Relaxed structures: Fe3Si on Ge(001)

The contact is strained to fit the semiconductor's face, in one or more orientations, and the learned potential PET-MAD chose the terminations. DFT then relaxed each cell, with the semiconductor's middle held.

A periodic cell with two interfaces (Fe68Ge64Si20), relaxed in r2SCAN:
152
Lattice="8.0266 0 0 0 8.0266 0 2.0018 4.012 38.4025" pbc="T T T"
Ge 0 2.007 0
Ge 4.013 2.007 0
Ge 0 6.02 0
Ge 4.013 6.02 0
Ge 2.007 2.007 1.419
Ge 6.02 2.007 1.419
Ge 2.007 6.02 1.419
Ge 6.02 6.02 1.419
Ge 2.007 4.013 2.838
Ge 6.02 4.013 2.838
Ge 2.007 8.027 2.838
Ge 6.02 8.027 2.838
Ge 4.013 4.013 4.257
Ge 8.027 4.013 4.257
Ge 4.013 8.027 4.257
Ge 8.027 8.027 4.257
Ge 4.013 2.007 5.684
Ge 8.026 2.007 5.684
Ge 4.013 6.02 5.684
Ge 8.026 6.02 5.684
Ge 2.006 2.007 7.113
Ge 6.02 2.007 7.113
Ge 2.006 6.02 7.113
Ge 6.02 6.02 7.113
Ge 2.007 4.013 8.546
Ge 6.02 4.013 8.546
Ge 2.007 8.027 8.546
Ge 6.02 8.027 8.546
Ge 4.013 4.013 9.973
Ge 8.027 4.013 9.973
Ge 4.013 8.026 9.973
Ge 8.027 8.026 9.973
Ge 4.011 2.006 11.444
Ge 8.025 2.006 11.444
Ge 4.011 6.019 11.444
Ge 8.025 6.019 11.444
Fe 2.005 2.008 12.855
Fe 6.018 2.008 12.855
Fe 4.011 4.013 12.899
Fe 8.024 4.013 12.899
Fe 2.005 6.021 12.855
Fe 6.018 6.021 12.855
Fe 4.011 8.026 12.899
Fe 8.024 8.026 12.899
Fe 4.011 2.006 14.351
Fe 8.025 2.006 14.351
Si 2.004 4.014 14.406
Si 6.018 4.014 14.406
Fe 4.011 6.02 14.351
Fe 8.025 6.02 14.351
Si 2.004 8.027 14.406
Si 6.018 8.027 14.406
Fe 2.005 2.007 15.726
Fe 6.018 2.007 15.726
Fe 4.011 4.013 15.735
Fe 8.024 4.013 15.735
Fe 2.005 6.02 15.726
Fe 6.018 6.02 15.726
Fe 4.011 8.026 15.735
Fe 8.024 8.026 15.735
Si 4.011 2.006 17.14
Si 8.024 2.006 17.14
Fe 2.004 4.014 17.13
Fe 6.017 4.014 17.13
Si 4.011 6.02 17.14
Si 8.024 6.02 17.14
Fe 2.004 8.027 17.13
Fe 6.017 8.027 17.13
Fe 2.004 2.007 18.531
Fe 6.018 2.007 18.531
Fe 4.011 4.013 18.523
Fe 8.024 4.013 18.523
Fe 2.004 6.02 18.531
Fe 6.018 6.02 18.531
Fe 4.011 8.026 18.523
Fe 8.024 8.026 18.523
Si 2.004 4.013 19.905
Si 6.017 4.013 19.905
Fe 4.011 6.019 19.905
Fe 8.024 6.019 19.905
Si 2.004 8.027 19.905
Si 6.017 8.027 19.905
Fe 4.011 10.032 19.905
Fe 8.024 10.032 19.905
Fe 4.011 4.013 21.287
Fe 8.024 4.013 21.287
Fe 2.004 6.02 21.28
Fe 6.017 6.02 21.28
Fe 4.011 8.026 21.287
Fe 8.024 8.026 21.287
Fe 2.004 10.033 21.28
Fe 6.017 10.033 21.28
Fe 2.004 4.013 22.682
Fe 6.017 4.013 22.682
Si 4.011 6.019 22.67
Si 8.024 6.019 22.67
Fe 2.004 8.026 22.682
Fe 6.017 8.026 22.682
Si 4.011 10.033 22.67
Si 8.024 10.033 22.67
Fe 4.011 4.012 24.079
Fe 8.024 4.012 24.079
Fe 2.004 6.019 24.087
Fe 6.017 6.019 24.087
Fe 4.011 8.026 24.079
Fe 8.024 8.026 24.079
Fe 2.004 10.033 24.087
Fe 6.017 10.033 24.087
Si 2.005 4.013 25.407
Si 6.018 4.013 25.407
Si 2.005 8.026 25.407
Si 6.018 8.026 25.407
Fe 4.01 6.019 25.46
Fe 8.024 6.019 25.46
Fe 4.01 10.032 25.46
Fe 8.024 10.032 25.46
Fe 4.011 4.012 26.925
Fe 8.025 4.012 26.925
Fe 4.011 8.026 26.925
Fe 8.025 8.026 26.925
Fe 2.004 6.019 26.969
Fe 6.017 6.019 26.969
Fe 2.004 10.033 26.969
Fe 6.017 10.033 26.969
Ge 4.011 6.019 28.386
Ge 8.024 6.019 28.386
Ge 4.011 10.032 28.386
Ge 8.024 10.032 28.386
Ge 4.008 4.012 29.858
Ge 8.022 4.012 29.858
Ge 4.008 8.026 29.858
Ge 8.022 8.026 29.858
Ge 2.002 4.012 31.283
Ge 6.015 4.012 31.283
Ge 2.002 8.025 31.283
Ge 6.015 8.025 31.283
Ge 2.002 6.019 32.713
Ge 6.015 6.019 32.713
Ge 2.002 10.032 32.713
Ge 6.015 10.032 32.713
Ge 4.008 6.019 34.146
Ge 8.022 6.019 34.146
Ge 4.008 10.032 34.146
Ge 8.022 10.032 34.146
Ge 4.008 4.012 35.565
Ge 8.022 4.012 35.565
Ge 4.008 8.025 35.565
Ge 8.022 8.025 35.565
Ge 2.002 4.012 36.984
Ge 6.015 4.012 36.984
Ge 2.002 8.025 36.984
Ge 6.015 8.025 36.984
